Relaxed structures from a DFT study of these cases:
- cleavage on the (110) plane of C (Fd-3m)
- the (110) surface of C (Fd-3m)

They can include metastable forms, forms that only their symmetry keeps from distorting, and reference structures, such as a clean host or a free molecule. Many lattices were held, and may come from another functional. Learned potentials proposed many of the starting structures, and made any amorphous part.

A slab (30 C atoms), relaxed in r2SCAN with the first 6 atoms held:
30
Lattice="2.5162 0 0 0 3.5584 0 0 0 30.1" pbc="T T F"
C 1.258 1.779 13.798
C 0 2.669 13.798
C 0 0 15.056
C 1.258 0.89 15.056
C 1.258 1.779 16.314
C 0 2.669 16.314
C 1.258 1.885 6.42
C 0 2.563 6.42
C 0 0.035 7.474
C 1.258 0.855 7.474
C 1.258 1.782 8.768
C 0 2.666 8.768
C 0 0.002 10.021
C 1.258 0.888 10.021
C 1.258 1.78 11.281
C 0 2.669 11.281
C 0 0 12.54
C 1.258 0.89 12.54
C 0 0 17.573
C 1.258 0.89 17.573
C 1.258 1.78 18.831
C 0 2.669 18.831
C 0 0.002 20.092
C 1.258 0.888 20.092
C 1.258 1.782 21.345
C 0 2.666 21.345
C 0 0.035 22.639
C 1.258 0.855 22.639
C 1.258 1.885 23.693
C 0 2.563 23.693

A slab (60 C atoms), relaxed in r2SCAN with the first 16 atoms held:
60
Lattice="2.5162 0 0 0 7.1169 0 0 0 31.4" pbc="T T F"
C 1.258 1.779 13.799
C 0 2.669 13.799
C 1.258 5.338 13.799
C 0 6.227 13.799
C 0 0 15.057
C 1.258 0.89 15.057
C 0 3.558 15.057
C 1.258 4.448 15.057
C 1.258 1.779 16.315
C 0 2.669 16.315
C 1.258 5.338 16.315
C 0 6.227 16.315
C 0 0 17.573
C 1.258 0.89 17.573
C 0 3.558 17.573
C 1.258 4.448 17.573
C 1.258 1.873 6.355
C 0 2.575 6.355
C 1.258 0.544 6.967
C 0 3.905 6.967
C 0 0.009 7.411
C 1.258 4.439 7.412
C 1.258 5.34 8.636
C 0 6.225 8.636
C 1.258 1.884 9.033
C 0 2.564 9.033
C 1.258 0.803 10.013
C 0 3.645 10.013
C 1.258 4.496 9.988
C 0 7.068 9.988
C 1.258 1.773 11.298
C 0 2.675 11.298
C 1.258 5.347 11.269
C 0 6.217 11.269
C 0 0 12.533
C 1.258 0.887 12.545
C 0 3.561 12.545
C 1.258 4.448 12.533
C 1.258 1.779 18.838
C 0 2.667 18.827
C 1.258 5.34 18.827
C 0 6.227 18.838
C 0 0.01 20.103
C 1.258 0.88 20.103
C 0 3.552 20.074
C 1.258 4.454 20.074
C 1.258 1.731 21.384
C 0 2.582 21.359
C 1.258 5.424 21.359
C 0 6.276 21.384
C 0 3.663 22.338
C 1.258 4.343 22.338
C 0 0.002 22.735
C 1.258 0.887 22.735
C 1.258 1.788 23.96
C 0 6.219 23.96
C 0 2.323 24.405
C 1.258 5.683 24.405
C 0 3.652 25.016
C 1.258 4.354 25.016

A slab (60 C atoms), relaxed in r2SCAN with the first 12 atoms held:
60
Lattice="2.5162 0 0 0 7.1169 0 0 0 30.1" pbc="T T F"
C 1.256 1.779 13.799
C 2.514 2.668 13.799
C 1.256 5.337 13.799
C 2.514 6.227 13.799
C 2.514 -0.001 15.057
C 1.256 0.889 15.057
C 2.514 3.558 15.057
C 1.256 4.448 15.057
C 1.256 1.779 16.315
C 2.514 2.668 16.315
C 1.256 5.337 16.315
C 2.514 6.227 16.315
C 1.256 1.885 6.421
C 2.514 2.562 6.421
C 1.256 5.443 6.421
C 2.514 6.121 6.421
C 2.514 0.034 7.475
C 1.256 0.854 7.475
C 2.514 3.593 7.475
C 1.256 4.413 7.475
C 1.256 1.782 8.769
C 2.514 2.665 8.769
C 1.256 5.34 8.769
C 2.514 6.224 8.769
C 2.514 0.001 10.022
C 1.256 0.888 10.022
C 2.514 3.559 10.022
C 1.256 4.446 10.022
C 1.256 1.779 11.282
C 2.514 2.668 11.282
C 1.256 5.338 11.282
C 2.514 6.226 11.282
C 2.514 0 12.54
C 1.256 0.889 12.54
C 2.514 3.558 12.54
C 1.256 4.447 12.54
C 2.514 0 17.573
C 1.256 0.889 17.573
C 2.514 3.558 17.573
C 1.256 4.447 17.573
C 1.256 1.779 18.831
C 2.514 2.668 18.831
C 1.256 5.338 18.831
C 2.514 6.226 18.831
C 2.514 0.001 20.091
C 1.256 0.888 20.091
C 2.514 3.559 20.091
C 1.256 4.446 20.091
C 1.256 1.782 21.344
C 2.514 2.665 21.344
C 1.256 5.34 21.344
C 2.514 6.224 21.344
C 2.514 0.034 22.638
C 1.256 0.854 22.638
C 2.514 3.593 22.638
C 1.256 4.413 22.638
C 1.256 1.885 23.692
C 2.514 2.562 23.692
C 1.256 5.443 23.692
C 2.514 6.121 23.692

A slab (60 C atoms, net moment 0.8 μB), relaxed in r2SCAN with the first 16 atoms held:
60
Lattice="2.5162 0 0 0 7.1169 0 0 0 31.4" pbc="T T F"
C 1.257 1.779 13.799
C 2.515 2.669 13.799
C 1.257 5.338 13.799
C 2.515 6.227 13.799
C 2.515 0 15.057
C 1.257 0.89 15.057
C 2.515 3.558 15.057
C 1.257 4.448 15.057
C 1.257 1.779 16.315
C 2.515 2.669 16.315
C 1.257 5.338 16.315
C 2.515 6.227 16.315
C 2.515 0 17.573
C 1.257 0.89 17.573
C 2.515 3.558 17.573
C 1.257 4.448 17.573
C 1.257 1.873 6.362
C 2.515 2.576 6.362
C 1.257 0.543 6.97
C 2.515 3.906 6.97
C 2.515 0.007 7.413
C 1.257 4.442 7.413
C 1.257 5.341 8.638
C 2.515 6.224 8.638
C 1.257 1.884 9.033
C 2.515 2.564 9.033
C 1.257 0.803 10.013
C 2.515 3.645 10.013
C 1.257 4.496 9.988
C 2.515 7.069 9.988
C 1.257 1.773 11.298
C 2.515 2.675 11.298
C 1.257 5.347 11.269
C 2.515 6.217 11.269
C 2.515 0 12.534
C 1.257 0.887 12.545
C 2.515 3.561 12.545
C 1.257 4.448 12.534
C 1.257 1.779 18.838
C 2.515 2.667 18.827
C 1.257 5.34 18.827
C 2.515 6.227 18.838
C 2.515 0.01 20.103
C 1.257 0.88 20.103
C 2.515 3.552 20.074
C 1.257 4.454 20.074
C 1.257 1.731 21.384
C 2.515 2.582 21.359
C 1.257 5.424 21.359
C 2.515 6.276 21.384
C 2.515 3.663 22.339
C 1.257 4.343 22.339
C 2.515 0.003 22.734
C 1.257 0.886 22.734
C 1.257 1.785 23.959
C 2.515 6.22 23.959
C 2.515 2.321 24.402
C 1.257 5.685 24.403
C 2.515 3.651 25.01
C 1.257 4.354 25.01
